Relaxed point defects in GeO2 (I41/amd)

Each is one defect in a periodic cell, named by the atoms that it adds and removes. Nearby atoms may have rearranged, and its site needn't be the most stable one. Unless it was free, the lattice is the bulk crystal's, which may come from another functional.

One O vacancy (Ge32O63, charge +2), loosely relaxed in r2SCAN:
95
Lattice="7.411 7.411 0 -7.411 7.411 0 0 7.411 9.0345" pbc="T T T"
Ge -3.704 11.117 0.013
Ge 3.706 11.116 0.012
O -3.694 5.554 0.379
O 0.002 5.576 0.369
O 3.696 5.554 0.379
O 0.001 9.248 0.368
O -3.696 9.268 0.38
O 3.698 9.268 0.38
O 0.002 1.622 0.613
O 0.001 13.196 0.612
O -0.001 3.753 1.828
O 0 11.069 1.83
O -3.714 7.412 1.863
O 0.002 7.412 1.858
O 3.714 7.411 1.863
O -3.703 11.117 1.888
O 3.706 11.117 1.888
Ge -3.701 5.569 2.248
Ge 3.703 5.569 2.248
Ge -3.701 9.255 2.25
Ge 3.703 9.255 2.249
Ge 0.001 5.608 2.255
Ge 0.001 9.216 2.254
Ge 0.001 2.063 2.378
Ge 0.001 12.758 2.38
O -1.848 5.553 2.622
O 1.849 5.551 2.622
O -1.848 9.268 2.622
O 1.85 9.27 2.622
O -5.6 9.175 2.663
O 5.601 9.172 2.662
O -1.809 13.064 2.663
O 1.811 13.061 2.663
O 0.001 5.553 4.122
O -3.708 9.27 4.115
O 0.001 9.27 4.121
O 3.711 9.27 4.115
O -3.701 12.963 4.114
O 3.703 12.963 4.114
O 0.001 12.952 4.202
O 0.001 16.69 4.199
Ge -1.852 5.553 4.495
Ge 1.854 5.552 4.495
Ge -1.852 9.27 4.495
Ge 1.854 9.27 4.494
Ge -1.882 12.981 4.558
Ge 1.884 12.981 4.558
Ge -1.881 16.662 4.558
Ge 1.883 16.663 4.557
O -1.875 7.411 4.854
O 1.877 7.411 4.853
O -5.551 11.111 4.889
O -1.86 11.123 4.888
O 1.862 11.122 4.889
O 5.552 11.111 4.889
O -1.858 14.821 4.931
O 1.857 14.822 4.93
O -1.872 9.259 6.365
O 1.876 9.259 6.365
O -5.533 12.974 6.365
O -1.855 12.956 6.424
O 1.858 12.957 6.424
O 5.536 12.973 6.366
O -1.852 16.688 6.424
O 1.855 16.687 6.424
Ge -1.896 7.411 6.717
Ge 1.9 7.411 6.716
Ge -5.547 11.135 6.768
Ge -1.861 11.098 6.768
Ge 1.864 11.098 6.768
Ge 5.55 11.135 6.769
Ge -1.845 14.822 6.798
Ge 1.848 14.822 6.798
O 0.002 7.409 7.05
O 0.002 11.07 7.145
O 0.001 14.821 7.149
O 0.002 18.577 7.146
O -3.704 11.115 7.183
O 3.707 11.115 7.183
O -3.687 14.823 7.152
O 3.691 14.823 7.151
O -5.557 14.821 8.594
O 5.56 14.821 8.595
O -1.827 11.047 8.661
O 1.829 11.046 8.662
O -1.849 14.823 8.664
O 1.852 14.823 8.664
O -1.827 18.599 8.662
O 1.829 18.599 8.662
Ge 0.001 7.41 8.857
Ge 0.001 11.184 8.995
Ge -3.703 14.822 9.024
Ge 0.002 14.823 9.012
Ge 3.704 14.822 9.024
Ge 0.001 18.464 8.997

One Ge vacancy (Ge31O64, charge -4), loosely relaxed in r2SCAN:
95
Lattice="7.411 7.411 0 -7.411 7.411 0 0 7.411 9.0345" pbc="T T T"
Ge 0 3.666 0.044
Ge 0 11.152 0.047
O 0.001 1.902 0.341
O 0.001 12.917 0.341
O -3.664 5.544 0.386
O 3.664 5.545 0.386
O -0.001 5.562 0.391
O -3.666 9.276 0.384
O 0 9.258 0.393
O 3.665 9.276 0.383
O 0.002 3.736 1.925
O -3.678 7.411 1.863
O -0.001 7.41 1.884
O 3.682 7.411 1.863
O -3.707 11.116 1.885
O 0.002 11.085 1.927
O 3.705 11.116 1.884
Ge 0 13.095 2.117
Ge 0.001 16.547 2.117
Ge 0.001 5.548 2.282
Ge -3.706 5.566 2.259
Ge 3.707 5.567 2.259
Ge -3.707 9.256 2.257
Ge 0.001 9.273 2.283
Ge 3.707 9.255 2.257
O -0.002 14.821 2.393
O -5.542 9.29 2.606
O 5.542 9.293 2.605
O -1.87 12.939 2.606
O 1.87 12.942 2.606
O -1.858 5.58 2.672
O 1.859 5.583 2.672
O -1.858 9.24 2.672
O 1.859 9.237 2.672
O -3.731 9.274 4.139
O 3.731 9.274 4.139
O 0 12.836 4.093
O -3.681 12.959 4.141
O 3.68 12.959 4.14
O 0 16.808 4.095
O -0.001 5.624 4.164
O -0.001 9.198 4.166
Ge -5.603 9.281 4.472
Ge 5.603 9.281 4.471
Ge -1.807 12.953 4.472
Ge 1.806 12.953 4.472
Ge -1.871 9.218 4.561
Ge 1.869 9.217 4.561
Ge -5.543 13.016 4.561
Ge 5.542 13.014 4.561
O -1.991 7.411 4.938
O 1.988 7.411 4.936
O -5.552 11.142 4.893
O -1.86 11.091 4.892
O 1.859 11.09 4.892
O 5.55 11.142 4.894
O -1.79 14.822 4.867
O 1.789 14.822 4.867
O -1.891 9.28 6.426
O 1.888 9.281 6.427
O -5.54 12.953 6.427
O -1.826 12.964 6.36
O 1.824 12.964 6.36
O 5.537 12.953 6.427
O -1.833 16.681 6.36
O 1.831 16.68 6.36
O -0.001 7.427 6.633
Ge -1.845 11.115 6.773
Ge 1.844 11.115 6.773
Ge -1.864 14.822 6.75
Ge 1.862 14.822 6.75
Ge -1.844 18.529 6.775
Ge 1.843 18.529 6.775
Ge -1.727 7.411 6.916
Ge 1.724 7.412 6.915
O -3.707 11.122 7.147
O 3.706 11.121 7.147
O -3.677 14.817 7.108
O -0.001 14.825 7.147
O 3.674 14.816 7.106
O -0.001 11.137 7.168
O -0.001 18.496 7.171
O -1.866 11.157 8.647
O 1.866 11.158 8.647
O -1.847 14.823 8.64
O 1.848 14.822 8.64
O -1.866 18.486 8.649
O 1.866 18.485 8.648
O -5.509 14.821 8.691
O 5.509 14.821 8.692
Ge -3.706 11.116 9.033
Ge 3.705 11.117 9.033
Ge -3.743 14.82 8.987
Ge 0 14.821 9.033
Ge 3.745 14.82 8.987

One Ge vacancy (Ge31O64, charge -3, atomic moments summing to 0.8 μB), loosely relaxed in r2SCAN:
95
Lattice="7.411 7.411 0 -7.411 7.411 0 0 7.411 9.0345" pbc="T T T"
Ge 0 3.679 0.029
Ge -0.001 7.411 0
Ge -0.001 11.14 0.03
O 0 1.872 0.318
O 0 12.949 0.315
O -3.681 5.55 0.381
O 3.681 5.55 0.38
O -0.001 5.561 0.391
O -3.682 9.272 0.379
O -0.001 9.26 0.393
O 3.681 9.272 0.378
O 0.001 3.711 1.901
O -3.673 7.411 1.867
O -0.001 7.41 1.883
O 3.675 7.411 1.867
O -3.706 11.116 1.877
O 0.001 11.111 1.902
O 3.705 11.116 1.877
Ge 0.001 13.092 2.139
Ge 0.001 16.55 2.141
Ge 0 5.543 2.277
Ge -3.705 5.564 2.261
Ge 3.706 5.564 2.26
Ge -3.705 9.258 2.26
Ge 0 9.278 2.279
Ge 3.706 9.258 2.259
O 0 14.821 2.381
O -5.544 9.29 2.604
O 5.544 9.291 2.603
O -1.867 12.941 2.603
O 1.867 12.942 2.604
O -1.856 5.567 2.666
O 1.856 5.568 2.666
O -1.856 9.253 2.666
O 1.856 9.252 2.666
O -3.73 9.273 4.136
O 3.73 9.272 4.135
O 0 12.836 4.101
O -3.681 12.961 4.137
O 3.681 12.96 4.137
O 0 16.807 4.103
O 0 5.611 4.159
O 0 9.21 4.161
Ge -5.6 9.278 4.477
Ge 5.6 9.278 4.476
Ge -1.81 12.954 4.476
Ge 1.81 12.954 4.477
Ge -1.868 9.222 4.556
Ge 1.867 9.221 4.556
Ge -5.545 13.011 4.556
Ge 5.544 13.01 4.556
O -1.984 7.41 4.93
O 1.981 7.41 4.93
O -5.547 11.141 4.897
O -1.865 11.092 4.895
O 1.864 11.091 4.895
O 5.546 11.14 4.896
O -1.796 14.822 4.872
O 1.797 14.822 4.873
O -1.886 9.279 6.428
O 1.887 9.278 6.429
O -5.537 12.955 6.429
O -1.84 12.967 6.366
O 1.839 12.966 6.366
O 5.537 12.954 6.429
O -1.846 16.678 6.367
O 1.845 16.678 6.367
O 0 7.423 6.661
Ge -1.848 11.116 6.771
Ge 1.847 11.116 6.771
Ge -1.867 14.822 6.754
Ge 1.867 14.822 6.754
Ge -1.847 18.528 6.772
Ge 1.847 18.528 6.772
Ge -1.729 7.411 6.889
Ge 1.729 7.411 6.891
O -3.702 14.818 7.13
O 3.7 14.818 7.128
O -3.706 11.121 7.154
O 0 11.145 7.164
O 3.706 11.12 7.154
O 0 14.825 7.15
O 0 18.49 7.166
O -1.85 14.823 8.64
O 1.849 14.823 8.641
O -1.862 11.141 8.651
O 1.861 11.141 8.652
O -5.537 14.822 8.717
O 5.536 14.821 8.714
O -1.861 18.504 8.653
O 1.861 18.503 8.653
Ge -3.706 11.117 9.033
Ge 3.705 11.117 9.033
Ge -3.73 14.821 9.003
Ge 3.73 14.821 9.002

One interstitial O atom (Ge32O65, charge -2), loosely relaxed in r2SCAN:
97
Lattice="7.411 7.411 0 -7.411 7.411 0 0 7.411 9.0345" pbc="T T T"
Ge 0.061 3.715 0.001
Ge 3.715 7.382 0.039
Ge -3.697 7.46 0.058
O -3.68 5.556 0.338
O 3.73 9.27 0.348
O 0.036 1.857 0.369
O 3.621 5.54 0.359
O 0.039 5.569 0.375
O -3.785 9.305 0.392
O 0.004 9.289 0.365
O -0.005 12.958 0.371
O -2.718 11.145 1.571
O -0.081 7.439 1.844
O -0.057 14.813 1.845
O 0.005 3.711 1.875
O -3.652 7.405 1.874
O 3.763 7.407 1.864
O 0.038 11.122 1.868
O 3.699 11.119 1.866
Ge -3.701 5.597 2.221
Ge 3.71 9.228 2.226
Ge -3.751 12.665 2.244
Ge 0.041 5.585 2.262
Ge -7.367 9.252 2.256
Ge -0.033 9.275 2.258
Ge -3.752 9.645 2.263
Ge -0.029 12.972 2.266
O -4.813 11.15 2.37
O -1.83 5.538 2.616
O 1.845 9.245 2.625
O 5.578 9.283 2.614
O 1.843 12.988 2.626
O 1.819 5.933 2.672
O -5.578 8.936 2.669
O -1.854 9.165 2.684
O -1.84 13.103 2.689
O 0.013 9.26 4.148
O 3.712 9.269 4.112
O -3.702 12.908 4.143
O 3.712 12.966 4.108
O -0.002 16.673 4.144
O -0.004 5.568 4.153
O -3.703 9.362 4.155
O 0.017 12.986 4.16
Ge -1.853 5.577 4.473
Ge 1.871 5.584 4.498
Ge -5.544 9.253 4.5
Ge -1.86 9.259 4.515
Ge 1.857 9.262 4.501
Ge 5.563 9.253 4.473
Ge -1.862 12.989 4.518
Ge 1.863 12.98 4.501
O 5.57 11.12 4.827
O -1.882 7.419 4.901
O 1.883 7.429 4.928
O -5.598 11.125 4.9
O -1.798 11.125 4.905
O 1.869 11.121 4.879
O -1.877 14.826 4.908
O 1.891 14.818 4.922
O 5.575 12.971 6.348
O -1.812 16.686 6.348
O -1.832 9.262 6.399
O 1.852 9.278 6.389
O -5.49 12.986 6.389
O -1.863 12.984 6.404
O 1.876 12.969 6.388
O 1.886 16.672 6.388
Ge 5.633 11.122 6.67
Ge -1.849 7.405 6.773
Ge -5.514 11.124 6.753
Ge -1.817 11.123 6.778
Ge 1.888 11.122 6.76
Ge -5.531 14.831 6.787
Ge -1.854 14.842 6.779
Ge 1.875 14.826 6.783
O 0.013 7.402 7.146
O -3.669 11.104 7.147
O 3.745 11.113 7.082
O 0.009 14.819 7.145
O 0.075 18.552 7.095
O 0.025 11.136 7.15
O 3.719 14.801 7.178
O -3.692 14.889 7.19
O -1.766 18.522 8.47
O 1.903 11.121 8.614
O 5.572 14.796 8.64
O -1.84 14.866 8.645
O 1.881 18.534 8.635
O -1.813 11.121 8.652
O -5.557 14.8 8.658
O 1.853 14.861 8.653
Ge -3.675 11.119 9.032
Ge -7.406 14.816 9.028
Ge 0.004 14.84 9.027
Ge -3.575 18.537 8.953
Ge 0.029 18.536 9

One interstitial O atom (Ge32O65, charge -1, atomic moments summing to 0.9 μB), loosely relaxed in r2SCAN:
97
Lattice="7.411 7.411 0 -7.411 7.411 0 0 7.411 9.0345" pbc="T T T"
Ge 0.052 3.714 0
Ge -3.697 7.444 0.022
Ge 3.714 7.396 0.021
O 0.023 1.862 0.375
O 3.654 5.542 0.372
O -3.687 5.571 0.359
O 0.02 5.565 0.378
O -3.759 9.297 0.374
O 0.009 9.284 0.369
O 3.723 9.268 0.36
O 0.008 12.965 0.371
O -2.75 11.126 1.635
O -0.039 7.431 1.849
O -0.039 14.818 1.849
O 0.067 3.713 1.887
O -3.671 7.435 1.865
O 3.74 7.403 1.865
O -0.005 11.124 1.867
O 3.7 11.125 1.867
Ge -3.703 5.593 2.234
Ge 3.708 9.246 2.234
O -4.647 11.124 2.174
Ge -3.72 12.834 2.25
Ge 0.022 5.586 2.26
Ge -7.388 9.251 2.259
Ge -0.017 9.271 2.257
Ge -3.721 9.414 2.251
Ge -0.016 12.978 2.259
O -1.84 5.548 2.618
O 1.85 9.26 2.625
O 5.57 9.289 2.617
O 1.849 12.989 2.625
O 1.826 5.836 2.671
O -5.585 9.001 2.672
O -1.841 9.128 2.68
O -1.839 13.122 2.681
O -0.008 5.57 4.146
O -3.704 9.333 4.137
O 0.015 9.276 4.144
O 3.711 9.264 4.114
O -3.703 12.916 4.134
O 0.015 12.974 4.147
O 3.71 12.985 4.113
O -0.008 16.679 4.144
Ge -1.853 5.575 4.488
Ge 1.859 5.586 4.51
Ge -1.852 9.262 4.52
Ge 1.859 9.27 4.504
Ge 5.559 9.263 4.487
Ge -1.853 12.987 4.52
Ge 1.86 12.979 4.504
Ge 1.858 16.662 4.511
O 5.559 11.125 4.847
O -1.868 7.421 4.904
O 1.874 7.429 4.916
O -5.581 11.124 4.878
O -1.815 11.124 4.899
O 1.877 11.124 4.882
O -1.869 14.828 4.904
O 1.873 14.82 4.918
O -1.84 9.267 6.4
O 1.858 9.277 6.387
O -5.514 12.982 6.387
O -1.85 12.982 6.4
O 1.869 12.971 6.387
O 5.574 12.973 6.361
O -1.826 16.686 6.361
O 1.887 16.678 6.389
Ge 5.606 11.124 6.703
Ge -1.847 7.408 6.773
Ge -5.523 11.124 6.751
Ge -1.821 11.124 6.779
Ge 1.886 11.124 6.761
Ge -5.541 14.835 6.78
Ge -1.847 14.841 6.773
Ge 1.87 14.824 6.781
O 0.01 7.41 7.148
O -3.676 11.119 7.15
O 3.738 11.118 7.106
O 0.01 14.828 7.149
O 0.058 18.541 7.103
O 0.021 11.128 7.151
O 3.717 14.81 7.171
O -3.694 14.86 7.171
O -1.783 18.534 8.518
O 1.892 11.125 8.616
O 5.568 14.804 8.644
O -1.843 14.858 8.644
O 1.878 18.536 8.636
O -1.823 11.124 8.658
O -5.554 14.815 8.651
O 1.857 14.844 8.652
Ge 0.006 7.41 9.027
Ge -3.682 11.125 9.031
Ge 0.006 14.837 9.027
Ge -3.62 18.535 8.982
Ge 0.025 18.536 9

One interstitial Ge atom (Ge33O64, charge +4), loosely relaxed in r2SCAN:
97
Lattice="7.411 7.411 0 -7.411 7.411 0 0 7.411 9.0345" pbc="T T T"
Ge -3.669 3.744 0.025
Ge -0.04 3.743 0.026
Ge -3.67 7.366 0.025
Ge -0.04 7.367 0.025
O 3.708 5.556 0.236
O -0.006 12.967 0.234
Ge -1.854 12.965 0.272
O -0.077 1.894 0.41
O -3.772 5.555 0.417
O 0.061 5.555 0.416
O -3.629 9.215 0.409
O -0.08 9.216 0.409
O 3.779 9.306 0.409
O 3.628 7.385 1.824
O -3.781 11.135 1.824
O 0.073 11.136 1.823
O 0.075 14.795 1.824
O -0.017 3.712 1.903
O -3.697 7.399 1.902
O -0.012 7.399 1.901
O 3.72 11.124 1.903
O -1.854 12.966 2.067
Ge -0.026 5.556 2.296
Ge 3.598 5.555 2.269
Ge -3.698 9.231 2.296
Ge -0.011 9.232 2.295
Ge 3.713 9.291 2.296
Ge 7.4 9.29 2.295
Ge 0.102 12.966 2.27
Ge 3.727 12.967 2.297
O -5.56 9.263 2.635
O 1.851 9.263 2.634
O -1.855 5.559 2.663
O 1.832 5.553 2.689
O 5.557 9.178 2.657
O -1.854 9.34 2.657
O 1.869 12.964 2.689
O -3.581 12.967 4.065
O -0.127 12.967 4.067
O -0.011 5.556 4.172
O -3.707 9.244 4.154
O -0.002 9.243 4.153
O 3.703 9.28 4.154
O 3.713 12.967 4.173
O -0.002 16.69 4.154
Ge -5.56 9.262 4.509
Ge -1.855 9.279 4.53
Ge 1.85 9.262 4.509
Ge 5.556 12.968 4.534
Ge -1.855 16.654 4.529
Ge 1.816 5.556 4.555
Ge 1.885 12.967 4.555
Ge -1.855 12.967 4.681
O -1.855 7.403 4.898
O 1.906 7.392 4.891
O -5.506 11.131 4.892
O -1.855 11.118 4.936
O 1.796 11.131 4.892
O 5.556 11.12 4.898
O -1.856 14.816 4.936
O 1.797 14.803 4.891
O -1.855 9.259 6.418
O 1.852 9.261 6.378
O -5.573 12.967 6.422
O 1.862 12.967 6.421
O -1.855 16.675 6.418
O 1.853 16.673 6.378
O -1.852 12.966 6.484
O 5.557 12.966 6.471
Ge -1.855 7.435 6.729
Ge 5.556 11.087 6.729
Ge -5.509 11.104 6.752
Ge -1.854 11.101 6.814
Ge 1.8 11.104 6.753
Ge -5.509 14.83 6.751
Ge -1.854 14.832 6.813
Ge 1.8 14.83 6.752
O -0.012 7.458 7.187
O -3.687 11.118 7.177
O -0.022 11.115 7.178
O 3.713 11.064 7.187
O -3.687 14.816 7.177
O -0.022 14.82 7.177
O 3.713 14.868 7.187
O -0.011 18.474 7.186
O 1.794 11.061 8.638
O -5.502 14.874 8.635
O 1.793 14.873 8.636
O 1.908 18.471 8.637
O -1.855 11.166 8.685
O 5.557 14.69 8.746
O -1.855 14.764 8.684
O -1.854 18.653 8.744
Ge 0.166 7.575 9.017
Ge 3.536 10.945 9.017
Ge 3.536 14.988 9.017
Ge 0.165 18.356 9.016

One interstitial Ge atom (Ge33O64, charge +2), loosely relaxed in r2SCAN:
97
Lattice="7.411 7.411 0 -7.411 7.411 0 0 7.411 9.0345" pbc="T T T"
O -0.021 1.862 0.372
O 3.693 5.529 0.412
O -3.701 5.564 0.372
O -0.016 5.565 0.372
O -3.724 9.304 0.415
O 0.004 9.304 0.413
O 3.709 9.273 0.371
O -0.006 12.941 0.412
Ge -1.866 11.127 1.781
O 0.06 3.713 1.866
O -3.625 7.409 1.856
O -0.102 7.41 1.857
O 3.781 7.427 1.854
O 3.628 11.124 1.868
O -0.096 14.838 1.856
O -3.946 11.124 1.992
O 0.215 11.124 1.983
Ge -0.039 5.55 2.246
Ge -3.686 5.551 2.246
Ge 3.724 9.286 2.245
Ge 7.372 9.287 2.246
Ge 3.551 5.66 2.277
Ge -3.857 9.177 2.28
Ge 0.129 9.178 2.278
Ge 0.132 13.069 2.277
O -1.862 5.51 2.621
O 5.548 9.321 2.621
O -1.862 9.354 2.643
O -1.864 12.898 2.644
O 1.783 5.697 2.653
O -5.627 9.14 2.653
O 1.9 9.144 2.652
O 1.902 13.104 2.651
O -0.024 5.559 4.128
O -3.726 9.239 4.127
O 0 9.245 4.125
O 3.71 9.271 4.127
O -3.727 13.008 4.124
O 0 13.002 4.123
O 3.71 12.979 4.127
O -0.024 16.689 4.127
Ge -1.863 5.567 4.498
Ge 1.811 5.581 4.538
Ge 1.874 9.255 4.538
Ge 5.548 9.269 4.496
Ge 1.875 12.993 4.537
Ge 1.81 16.667 4.538
Ge -1.863 9.256 4.555
Ge -1.864 12.993 4.554
O 5.545 11.124 4.843
O -1.859 7.422 4.877
O 1.839 7.418 4.918
O -5.546 11.124 4.859
O -1.867 11.124 4.882
O 1.825 11.124 4.859
O -1.859 14.825 4.876
O 1.837 14.83 4.917
O -1.858 9.264 6.405
O 1.826 9.274 6.397
O -5.545 12.974 6.397
O -1.862 12.984 6.404
O 1.828 12.974 6.396
O 5.552 12.977 6.358
O -1.859 16.681 6.355
O 1.863 16.685 6.398
Ge -5.527 11.124 6.735
Ge 1.808 11.124 6.734
Ge 5.552 11.123 6.682
Ge 1.846 7.418 6.786
Ge -1.86 11.125 6.778
Ge 1.845 14.829 6.785
Ge 5.552 14.808 6.759
Ge -1.859 14.851 6.76
O -3.693 11.122 7.143
O -0.028 11.126 7.141
O 3.66 11.125 7.09
O 3.695 14.811 7.15
O 0.032 18.536 7.092
O -0.004 7.398 7.152
O -0.005 14.847 7.153
O -3.716 14.85 7.152
O -1.863 18.524 8.493
O 1.814 11.122 8.619
O 5.55 14.79 8.632
O -1.861 14.869 8.632
O 1.875 18.538 8.62
O -1.86 11.127 8.66
O -5.566 14.827 8.673
O 1.846 14.828 8.671
Ge 3.618 11.121 8.939
Ge 0.072 18.533 8.942
Ge -0.023 7.43 9.013
Ge -3.702 11.124 9.022
Ge -0.019 11.124 9.02
Ge -3.697 14.819 9.014
Ge -0.023 14.819 9.014
Ge 3.713 14.84 9.012

One interstitial Ge atom (Ge33O64, charge +3, atomic moments summing to 0.9 μB), loosely relaxed in r2SCAN:
97
Lattice="7.411 7.411 0 -7.411 7.411 0 0 7.411 9.0345" pbc="T T T"
O -0.029 1.866 0.37
O 3.645 5.539 0.41
O -3.695 5.56 0.37
O -0.03 5.56 0.37
O -3.766 9.298 0.41
O 0.04 9.299 0.411
O 3.717 9.277 0.37
O 0.04 12.95 0.41
Ge -1.862 11.124 1.829
O 0.036 3.713 1.861
O -3.646 7.392 1.853
O -0.078 7.392 1.854
O 3.765 7.445 1.853
O 3.654 11.124 1.863
O -0.078 14.856 1.853
O -3.794 11.124 1.962
O 0.068 11.124 1.964
Ge -3.674 5.537 2.249
Ge -0.05 5.536 2.248
Ge 3.737 9.301 2.249
Ge 7.362 9.301 2.248
Ge 3.538 5.7 2.264
Ge -3.872 9.136 2.264
Ge 0.148 9.137 2.265
Ge 0.148 13.112 2.264
O -1.862 5.516 2.635
O 1.785 5.64 2.648
O -5.625 9.197 2.648
O 1.901 9.198 2.648
O 5.55 9.319 2.635
O -1.862 9.414 2.579
O -1.861 12.833 2.579
O 1.901 13.05 2.648
O -0.024 5.556 4.131
O -3.711 9.23 4.1
O -0.014 9.231 4.101
O 3.711 9.279 4.132
O -3.711 13.018 4.099
O -0.013 13.018 4.1
O 3.711 12.969 4.131
O -0.023 16.692 4.131
Ge 1.804 5.576 4.537
Ge 1.882 9.258 4.537
Ge 5.55 9.284 4.521
Ge 1.883 12.988 4.537
Ge 5.549 12.963 4.521
Ge 1.805 16.671 4.538
Ge -1.863 9.251 4.553
Ge -1.862 12.996 4.552
O -1.862 7.415 4.876
O 1.842 7.417 4.907
O -5.539 11.123 4.86
O -1.862 11.123 4.86
O 1.815 11.123 4.859
O 5.549 11.123 4.893
O -1.861 14.832 4.876
O 1.842 14.83 4.908
O -1.86 9.267 6.395
O 1.843 9.277 6.393
O -5.566 12.968 6.394
O -1.861 12.98 6.394
O 1.845 12.969 6.393
O 5.55 12.976 6.39
O -1.86 16.682 6.389
O 1.845 16.689 6.395
Ge -5.519 11.123 6.729
Ge 1.798 11.123 6.727
Ge 5.55 11.124 6.75
Ge 1.844 7.417 6.78
Ge -1.861 11.124 6.759
Ge -1.861 14.847 6.761
Ge 1.844 14.828 6.782
Ge 5.55 14.81 6.761
O -0.006 7.418 7.143
O -3.692 11.122 7.131
O -0.03 11.124 7.13
O 3.688 11.123 7.134
O -3.717 14.827 7.142
O -0.006 14.827 7.144
O 3.694 14.83 7.143
O 0.002 18.535 7.135
O -1.861 11.125 8.644
O 1.794 11.124 8.616
O 5.549 14.786 8.637
O -1.862 14.874 8.637
O 1.893 18.535 8.618
O -5.567 14.829 8.662
O 1.844 14.831 8.663
O -1.862 18.535 8.693
Ge -0.019 7.445 9.001
Ge -3.684 11.124 9.014
Ge -0.038 11.124 9.012
Ge 3.568 11.123 8.959
Ge -3.705 14.802 9
Ge -0.02 14.804 9.001
Ge 3.707 14.856 9.001
Ge 0.118 18.535 8.959

O in place of one Ge atom (Ge31O65, charge +2), loosely relaxed in r2SCAN:
96
Lattice="7.411 7.411 0 -7.411 7.411 0 0 7.411 9.0345" pbc="T T T"
Ge 0.015 3.736 0.025
O 6.963 7.121 -0.001
Ge 3.493 7.411 0.105
O -0.01 1.93 0.347
O -3.728 5.556 0.343
O 0 5.569 0.389
O 3.714 5.589 0.406
O -0.034 9.244 0.382
O 3.753 9.23 0.401
O -3.68 9.286 0.358
O 0.041 12.941 0.413
O 0.042 11.137 1.844
O 0.045 3.734 1.924
O -3.648 7.417 1.851
O -0.02 7.415 1.873
O 3.695 7.411 1.936
O -3.737 11.12 1.867
O 3.659 11.126 1.86
O -0.152 14.811 1.998
Ge 0.016 1.842 2.187
Ge -3.711 5.577 2.231
Ge -3.697 9.262 2.237
Ge 0.006 5.572 2.28
Ge 0.006 9.255 2.266
Ge 3.713 9.294 2.292
Ge -3.705 12.944 2.298
Ge 0.009 12.98 2.286
O -1.854 5.536 2.614
O -5.55 9.217 2.603
O -1.843 9.315 2.627
O 5.554 9.324 2.623
O 1.852 13.022 2.637
O 1.855 5.592 2.664
O 1.853 9.257 2.651
O -1.857 12.905 2.653
O -3.705 9.292 4.115
O -0.001 9.264 4.139
O 3.709 12.948 4.11
O 0.015 16.65 4.095
O -0.008 5.595 4.154
O 3.71 9.276 4.16
O -3.708 12.958 4.166
O 0.01 12.967 4.158
Ge 1.846 5.578 4.548
Ge -5.555 9.266 4.486
Ge -1.857 9.291 4.502
Ge 1.849 9.26 4.541
Ge 5.549 12.95 4.485
Ge -1.854 12.96 4.527
Ge 1.873 12.971 4.515
Ge -1.829 16.677 4.494
O -1.901 7.419 4.845
O 1.845 7.419 4.939
O -5.579 11.119 4.89
O -1.842 11.115 4.919
O 1.846 11.124 4.907
O 5.579 11.114 4.883
O -1.843 14.82 4.865
O 1.897 14.824 4.891
O -1.831 9.253 6.399
O 1.814 9.277 6.422
O -5.535 12.964 6.425
O -1.871 12.972 6.4
O 1.905 12.992 6.403
O 5.51 12.971 6.371
O -1.837 16.676 6.378
O 1.874 16.665 6.381
Ge -1.845 7.406 6.685
Ge -1.863 14.824 6.735
Ge 1.812 7.426 6.843
Ge -5.554 11.114 6.761
Ge -1.842 11.118 6.793
Ge 1.844 11.126 6.781
Ge 5.547 11.117 6.754
Ge 1.829 14.832 6.751
O -0.037 7.325 7.046
O 3.705 11.107 7.146
O -0.018 14.818 7.136
O -3.701 14.859 7.092
O -0.008 18.517 7.135
O -3.701 11.085 7.155
O -0.003 11.172 7.172
O 3.801 14.841 7.313
O -1.875 14.811 8.624
O 1.778 14.842 8.631
O 1.84 18.486 8.64
O -1.856 18.567 8.639
O -1.863 11.126 8.679
O 1.869 11.158 8.657
O -5.505 14.847 8.689
O 5.733 14.613 8.781
Ge 3.705 11.13 9.025
Ge -3.703 14.843 8.999
Ge -0.07 14.809 9.026
Ge -0.016 18.455 8.999
Ge 3.689 18.518 9.027
